Relaxed structures: R-3m As(0001) on Fd-3m HfW2(100)

12 cells of As(0001) on 5 of HfW2(100), with [1-210] along [001]; the film is strained by +0.4% and −3.4% in the plane and +3.6% along its normal. The learned potential PET-MAD placed the film on the substrate, for up to three pairs of terminations. DFT then relaxed up to 6 Å on each side of the interface, with the rest of the substrate held and the rest of the film rigid, and the same atoms of each slab alone.

The interface (As96Hf35W70), relaxed in r2SCAN+rVV10:
201
Lattice="5.3444 5.3444 0 -16.0332 10.6888 0 0 0 40.32" pbc="T T F"
W -2.668 4.111 6.716
W 2.676 4.111 6.716
W -8.011 6.581 6.718
W -2.667 6.581 6.718
W 2.677 6.581 6.718
W -13.357 9.455 6.716
W -8.012 9.455 6.716
W -2.668 9.455 6.716
W -13.356 11.925 6.718
W -8.011 11.925 6.718
Hf -5.339 5.346 7.565
Hf 0.006 5.346 7.565
Hf -16.028 10.691 7.565
Hf -10.683 10.691 7.565
Hf -5.339 10.691 7.565
W -4.009 2.676 8.439
W -1.326 2.672 8.439
W 1.336 2.676 8.439
W -12.015 8.017 8.439
W -9.353 8.021 8.439
W -6.67 8.017 8.439
W -4.009 8.021 8.439
W -1.326 8.017 8.439
W -12.015 13.361 8.439
W -9.353 13.365 8.439
Hf -8.012 5.344 9.386
Hf -2.668 5.344 9.386
Hf 2.676 5.344 9.386
Hf -13.357 10.688 9.386
Hf -8.012 10.688 9.386
W 0.002 1.333 10.34
W -5.342 4.009 10.342
W 0.002 4.009 10.342
W -5.342 6.678 10.34
W 0.002 6.678 10.34
W -10.686 9.354 10.342
W -5.342 9.354 10.342
W -10.687 12.022 10.34
W -5.342 12.022 10.34
W -10.686 14.698 10.342
Hf -2.672 2.673 11.272
Hf 2.672 2.673 11.272
Hf -8.017 8.017 11.272
Hf -2.672 8.017 11.272
Hf -8.017 13.361 11.272
W -6.68 5.344 12.241
W -4.008 5.344 12.241
W -1.336 5.344 12.241
W 1.336 5.344 12.241
W 4.008 5.344 12.241
W -14.697 10.689 12.241
W -12.025 10.689 12.241
W -9.353 10.689 12.241
W -6.681 10.689 12.241
W -4.008 10.689 12.241
Hf 0 2.672 13.185
Hf -10.689 8.017 13.185
Hf -5.344 8.017 13.185
Hf 0 8.017 13.185
Hf -10.689 13.361 13.185
W -2.658 3.994 14.129
W 2.67 3.992 14.132
W -8.027 6.687 14.113
W -2.667 6.679 14.113
W 2.677 6.679 14.119
W -8.022 9.347 14.11
W -2.668 9.341 14.115
W -13.368 9.359 14.136
W -13.37 12.032 14.143
W -8.023 12.046 14.124
Hf -5.345 10.712 15.046
Hf -5.338 5.329 15.095
Hf 0.01 5.325 15.069
Hf 5.334 5.349 15.103
Hf -10.683 10.696 15.097
W -9.376 8.025 16.034
W -6.678 8.011 16.002
W -4.007 8.021 16.014
W -1.325 7.993 16.021
W 1.337 8.008 16.019
W -9.386 13.388 16.048
W -1.32 2.667 16.065
W 1.314 2.665 16.095
W -12.038 8.041 16.057
W -12.037 13.348 16.072
Hf -2.589 5.318 16.826
Hf 2.627 5.327 16.819
Hf -7.961 10.733 16.812
Hf -2.714 10.675 16.834
Hf -13.342 10.694 16.853
W -5.332 6.589 17.829
W -5.346 9.427 17.793
W -0.041 6.623 17.881
W -10.681 9.435 17.923
W -5.336 11.976 17.941
W -0.06 1.286 18.021
W -5.348 3.997 17.982
W -10.783 14.698 18.038
W 0.042 4.005 18.115
W -10.718 12.013 18.067
Hf -2.733 2.657 18.715
Hf -7.99 7.985 18.66
Hf -2.696 8.048 18.769
Hf -8.083 13.365 18.764
Hf -13.357 13.284 18.866
As -7.089 5.346 19.332
As -3.522 5.345 19.268
As -14.267 10.639 19.333
As -8.741 10.627 19.308
As 3.305 5.346 19.355
As -5.334 8.022 19.907
As -11.023 8.108 19.999
As -0.442 5.522 20.217
As 0.063 7.961 20.218
As -0.39 2.326 20.39
As -4.969 10.614 20.418
As -11.49 11.37 20.498
As -10.591 13.646 20.468
As 1.336 3.968 20.969
As -13.701 11.944 21.34
As -7.796 7.795 21.41
As -2.663 2.709 21.481
As -3.177 9.155 21.504
As -8.249 13.444 21.518
As -2.665 5.158 21.56
As -6.722 5.565 21.799
As -8.843 11.07 21.786
As -10.085 7.496 22.188
As -6.691 9.961 22.247
As -0.137 0.264 24.488
As 2.541 2.942 24.493
As -1.022 3.836 24.488
As -4.593 4.717 24.496
As -8.135 5.619 24.482
As 1.635 6.495 24.495
As -1.918 7.394 24.482
As -5.478 8.277 24.493
As -9.055 9.177 24.494
As -12.596 10.063 24.487
As -6.382 11.843 24.514
As -9.944 12.732 24.499
As 0.467 2.337 25.817
As -3.096 3.227 25.817
As 3.139 5.009 25.817
As -0.423 5.899 25.817
As -3.986 6.79 25.817
As -7.549 7.681 25.817
As -11.112 8.572 25.817
As -1.314 9.463 25.817
As -4.877 10.353 25.817
As -8.44 11.244 25.817
As -12.003 12.135 25.817
As -9.331 14.807 25.817
As -1.62 1.753 28.216
As 1.052 4.426 28.216
As -2.51 5.316 28.216
As -6.073 6.207 28.216
As -9.636 7.098 28.216
As 0.162 7.989 28.216
As -3.401 8.879 28.216
As -6.964 9.77 28.216
As -10.527 10.661 28.216
As -14.09 11.551 28.216
As -7.855 13.333 28.216
As -11.418 14.224 28.216
As -0.12 0.255 29.52
As 2.552 2.928 29.52
As -1.011 3.818 29.52
As -4.574 4.709 29.52
As -8.137 5.6 29.52
As 1.661 6.49 29.52
As -1.902 7.381 29.52
As -5.465 8.272 29.52
As -9.028 9.163 29.52
As -12.591 10.053 29.52
As -6.356 11.835 29.52
As -9.918 12.726 29.52
As 0.555 2.251 32.306
As -3.007 3.142 32.306
As 3.228 4.923 32.306
As -0.335 5.814 32.306
As -3.898 6.705 32.306
As -7.461 7.596 32.306
As -11.024 8.486 32.306
As -1.226 9.377 32.306
As -4.789 10.268 32.306
As -8.352 11.159 32.306
As -11.915 12.049 32.306
As -9.243 14.722 32.306
As -1.508 1.645 33.626
As 1.164 4.317 33.626
As -2.399 5.208 33.626
As -5.962 6.098 33.626
As -9.525 6.989 33.626
As 0.273 7.88 33.626
As -3.29 8.771 33.626
As -6.853 9.661 33.626
As -10.415 10.552 33.626
As -13.978 11.443 33.626
As -7.743 13.224 33.626
As -11.306 14.115 33.626

The strained slab of R-3m As(0001) alone (As96), relaxed in r2SCAN+rVV10:
96
Lattice="5.3444 5.3444 0 -16.0332 10.6888 0 0 0 26.88" pbc="T T F"
As 0.38 2.405 6.832
As -3.183 3.296 6.832
As 3.052 5.077 6.832
As -0.511 5.969 6.832
As -4.074 6.859 6.832
As -7.637 7.75 6.833
As -11.2 8.64 6.833
As -1.402 9.532 6.833
As -4.964 10.422 6.832
As -8.527 11.313 6.833
As -12.09 12.204 6.832
As -9.418 14.875 6.833
As -1.691 1.808 8.162
As 0.981 4.48 8.161
As -2.582 5.372 8.162
As -6.145 6.262 8.163
As -9.708 7.152 8.163
As 0.09 8.044 8.162
As -3.473 8.934 8.163
As -7.036 9.824 8.163
As -10.599 10.715 8.163
As -14.161 11.606 8.162
As -7.926 13.387 8.164
As -11.49 14.278 8.163
As -0.141 0.239 10.929
As 2.532 2.911 10.929
As -1.032 3.802 10.929
As -4.594 4.692 10.929
As -8.157 5.583 10.929
As 1.641 6.474 10.929
As -1.922 7.365 10.929
As -5.485 8.255 10.929
As -9.048 9.146 10.929
As -12.611 10.037 10.929
As -6.376 11.818 10.929
As -9.938 12.709 10.929
As 0.466 2.31 12.241
As -3.097 3.201 12.241
As 3.138 4.982 12.241
As -0.425 5.873 12.241
As -3.987 6.764 12.241
As -7.55 7.655 12.241
As -11.113 8.545 12.241
As -1.315 9.436 12.241
As -4.878 10.327 12.241
As -8.441 11.218 12.241
As -12.004 12.108 12.241
As -9.332 14.781 12.241
As -1.621 1.727 14.641
As 1.051 4.399 14.641
As -2.512 5.29 14.641
As -6.075 6.181 14.641
As -9.637 7.071 14.641
As 0.161 7.962 14.641
As -3.402 8.853 14.641
As -6.965 9.744 14.641
As -10.528 10.634 14.641
As -14.091 11.525 14.641
As -7.856 13.307 14.641
As -11.419 14.197 14.641
As -0.122 0.229 15.945
As 2.551 2.901 15.945
As -1.012 3.792 15.945
As -4.575 4.683 15.945
As -8.138 5.573 15.945
As 1.66 6.464 15.945
As -1.903 7.355 15.945
As -5.466 8.246 15.945
As -9.029 9.136 15.945
As -12.592 10.027 15.945
As -6.357 11.808 15.945
As -9.92 12.699 15.945
As 0.554 2.225 18.731
As -3.009 3.116 18.731
As 3.227 4.897 18.731
As -0.336 5.788 18.731
As -3.899 6.679 18.731
As -7.462 7.569 18.731
As -11.025 8.46 18.731
As -1.227 9.351 18.731
As -4.79 10.242 18.731
As -8.353 11.132 18.731
As -11.916 12.023 18.731
As -9.244 14.695 18.731
As -1.509 1.619 20.051
As 1.163 4.291 20.051
As -2.4 5.181 20.051
As -5.963 6.072 20.051
As -9.526 6.963 20.051
As 0.272 7.854 20.051
As -3.291 8.744 20.051
As -6.854 9.635 20.051
As -10.416 10.526 20.051
As -13.979 11.417 20.051
As -7.744 13.198 20.051
As -11.307 14.089 20.051

The interface (As96Hf35W70), relaxed in r2SCAN+rVV10:
201
Lattice="5.3444 5.3444 0 -16.0332 10.6888 0 0 0 40.32" pbc="T T F"
Hf 0.011 2.675 6.691
Hf -10.678 8.019 6.691
Hf -5.333 8.019 6.691
Hf 0.011 8.019 6.691
Hf -10.678 13.363 6.691
W -2.662 4.025 7.408
W 2.682 4.025 7.408
W -8.011 6.67 7.41
W -2.667 6.67 7.41
W 2.678 6.67 7.41
W -13.351 9.369 7.408
W -8.007 9.369 7.408
W -2.662 9.369 7.408
W -13.355 12.014 7.41
W -8.011 12.014 7.41
Hf -5.339 5.343 8.346
Hf 0.005 5.343 8.346
Hf -16.028 10.688 8.346
Hf -10.684 10.688 8.346
Hf -5.339 10.688 8.346
W -4.005 2.674 9.275
W -1.333 2.673 9.274
W 1.34 2.674 9.275
W -12.022 8.017 9.274
W -9.349 8.018 9.275
W -6.677 8.017 9.274
W -4.005 8.018 9.275
W -1.333 8.017 9.274
W -12.022 13.362 9.274
W -9.349 13.362 9.275
Hf -8.015 5.344 10.205
Hf -2.67 5.344 10.205
Hf 2.674 5.344 10.205
Hf -13.359 10.688 10.205
Hf -8.015 10.688 10.205
W 0.002 1.332 11.162
W -5.343 4.011 11.162
W 0.001 4.011 11.162
W -5.343 6.677 11.162
W 0.002 6.677 11.162
W -10.687 9.355 11.162
W -5.343 9.355 11.162
W -10.687 12.021 11.162
W -5.343 12.021 11.162
W -10.687 14.7 11.162
Hf -2.672 2.672 12.109
Hf 2.672 2.672 12.109
Hf -8.017 8.017 12.109
Hf -2.672 8.017 12.109
Hf -8.017 13.361 12.109
W -6.68 5.344 13.054
W -4.008 5.344 13.054
W -1.336 5.344 13.054
W 1.336 5.344 13.054
W 4.008 5.344 13.054
W -14.697 10.689 13.054
W -12.025 10.689 13.054
W -9.353 10.689 13.054
W -6.681 10.689 13.054
W -4.008 10.689 13.054
Hf 0.003 2.665 14.035
Hf -10.68 8.023 14.003
Hf -5.336 8.017 13.975
Hf -0.006 8.005 13.999
Hf -10.678 13.366 14.01
W -2.668 4.006 14.945
W -8.031 6.678 14.923
W -2.658 6.67 14.938
W -2.664 9.343 14.938
W -8.027 9.361 14.939
W -8.008 12.023 14.943
W 2.665 4.01 14.968
W 2.679 6.653 14.955
W -13.36 9.374 14.961
W -13.357 12.012 14.975
Hf -5.339 5.314 15.886
Hf -5.334 10.692 15.914
Hf -0.015 5.323 15.968
Hf -16.019 10.683 15.976
Hf -10.664 10.703 15.951
W -11.934 8.036 16.706
W -6.632 7.997 16.679
W -4.072 8.022 16.712
W 1.239 7.986 16.686
W -11.894 13.355 16.698
W -1.318 2.649 16.827
W 1.317 2.681 16.851
W -9.355 8.033 16.874
W -1.355 8.008 16.907
W -9.324 13.373 16.872
Hf -7.979 5.325 17.684
Hf -2.694 5.329 17.755
Hf -7.977 10.653 17.77
Hf 2.667 5.333 17.889
Hf -13.343 10.695 17.904
W -5.388 6.548 18.586
W -5.384 11.951 18.717
W 0.006 6.632 18.794
W -0.061 1.328 18.852
As -2.935 2.72 18.913
W -5.23 3.997 18.919
W -0.096 3.972 18.923
W -5.484 9.348 18.859
W -10.749 9.441 18.87
W -10.537 12.08 18.94
As -13.053 13.357 18.891
W -10.702 14.776 18.909
As -7.668 7.933 19.013
As -7.685 13.276 19
As -3.163 7.949 19.07
As -3.727 10.666 20.12
As -1.71 5.439 20.376
As -8.871 10.424 20.362
As 1.385 5.422 20.627
As 3.871 5.352 20.743
As -14.564 10.655 20.668
As -1.077 8.05 20.848
As -12.072 10.634 20.758
As -10.57 7.825 20.949
As 1.19 2.616 20.993
As -1.21 2.585 21.09
As -5.549 5.865 21.086
As -9.088 12.637 21.305
As -11.422 13.106 21.251
As -4.335 3.829 21.498
As -6.036 9.283 21.487
As -8.275 8.068 22.146
As -7.814 5.631 22.21
As -4.52 7.663 22.433
As -6.557 6.843 24.449
As 1.345 1.454 24.503
As -2.22 2.35 24.512
As 4.015 4.131 24.502
As 0.45 5.017 24.499
As -3.118 5.907 24.493
As -10.207 7.688 24.506
As -0.44 8.588 24.507
As -4.02 9.474 24.534
As -7.572 10.366 24.497
As -11.123 11.248 24.499
As -8.45 13.925 24.517
As -0.724 0.854 25.826
As 1.948 3.526 25.826
As -1.615 4.417 25.826
As -5.178 5.308 25.826
As -8.741 6.198 25.826
As 1.057 7.089 25.826
As -2.506 7.98 25.826
As -6.068 8.871 25.826
As -9.631 9.761 25.826
As -13.194 10.652 25.826
As -6.959 12.434 25.826
As -10.522 13.324 25.826
As -0.139 2.943 28.226
As -3.702 3.834 28.226
As 2.533 5.615 28.226
As -1.03 6.506 28.226
As -4.593 7.397 28.226
As -8.156 8.287 28.226
As -11.718 9.178 28.226
As -1.92 10.069 28.226
As -5.483 10.96 28.226
As -9.046 11.85 28.226
As -12.609 12.741 28.226
As -9.937 15.413 28.226
As 1.36 1.445 29.53
As -2.203 2.336 29.53
As 4.033 4.117 29.53
As 0.47 5.008 29.53
As -3.093 5.899 29.53
As -6.656 6.789 29.53
As -10.219 7.68 29.53
As -0.421 8.571 29.53
As -3.984 9.462 29.53
As -7.547 10.352 29.53
As -11.11 11.243 29.53
As -8.438 13.915 29.53
As -0.636 0.769 32.316
As 2.036 3.441 32.316
As -1.527 4.332 32.316
As -5.09 5.222 32.316
As -8.653 6.113 32.316
As 1.146 7.004 32.316
As -2.417 7.895 32.316
As -5.98 8.785 32.316
As -9.543 9.676 32.316
As -13.106 10.567 32.316
As -6.871 12.348 32.316
As -10.434 13.239 32.316
As -0.027 2.835 33.636
As -3.59 3.725 33.636
As 2.645 5.507 33.636
As -0.918 6.397 33.636
As -4.481 7.288 33.636
As -8.044 8.179 33.636
As -11.607 9.07 33.636
As -1.809 9.96 33.636
As -5.372 10.851 33.636
As -8.935 11.742 33.636
As -12.498 12.633 33.636
As -9.825 15.305 33.636
